Relaxed point defects in MgPd3 (Pm-3m)

Each is one defect in a periodic cell, named by the atoms that it adds and removes. Nearby atoms may have rearranged, and its site needn't be the most stable one. Unless it was free, the lattice is the bulk crystal's, which may come from another functional.

One Mg vacancy (Mg11Pd36), relaxed in r2SCAN:
47
Lattice="3.9315 7.8629 3.9315 3.9315 3.9315 -7.8629 -7.8629 3.9315 3.9315" pbc="T T T"
Pd 1.99 3.931 -5.921
Pd 3.934 5.874 -5.924
Mg 3.951 7.863 -3.951
Pd 1.966 1.966 -3.931
Mg 0.002 3.931 -3.934
Pd 1.979 5.888 -3.941
Mg 0.009 7.856 -3.938
Pd 5.924 9.851 -3.934
Pd -1.966 3.931 -1.966
Pd 1.956 3.931 -1.952
Pd -0.001 5.909 -1.974
Pd 3.931 5.897 -1.966
Pd -1.993 7.858 -1.993
Pd 1.979 7.863 -1.979
Pd -0.006 9.811 -1.971
Pd 3.941 9.838 -1.979
Pd 1.952 11.795 -1.956
Pd 0 1.951 -1.945
Pd -1.945 1.951 0
Mg -3.934 3.931 0.002
Mg 0 3.95 0
Pd -1.974 5.909 -0.001
Pd 1.971 5.915 0.006
Mg -3.938 7.856 0.009
Mg 0 7.863 0
Mg 3.938 7.87 -0.009
Pd -1.971 9.811 -0.006
Pd 1.974 9.817 0.001
Mg 0 11.776 0
Pd 1.945 13.775 0
Pd 0 13.775 1.945
Pd -3.931 1.966 1.966
Pd -5.921 3.931 1.99
Pd -1.952 3.931 1.956
Pd 1.966 3.931 1.966
Pd -3.941 5.888 1.979
Pd 0.006 5.915 1.971
Pd -1.979 7.863 1.979
Pd 1.993 7.868 1.993
Pd 0.001 9.817 1.974
Pd -1.956 11.795 1.952
Pd -5.924 5.874 3.934
Pd -1.966 5.897 3.931
Mg -0.009 7.87 3.938
Pd -1.979 9.838 3.941
Mg -3.951 7.863 3.951
Pd -3.934 9.851 5.924
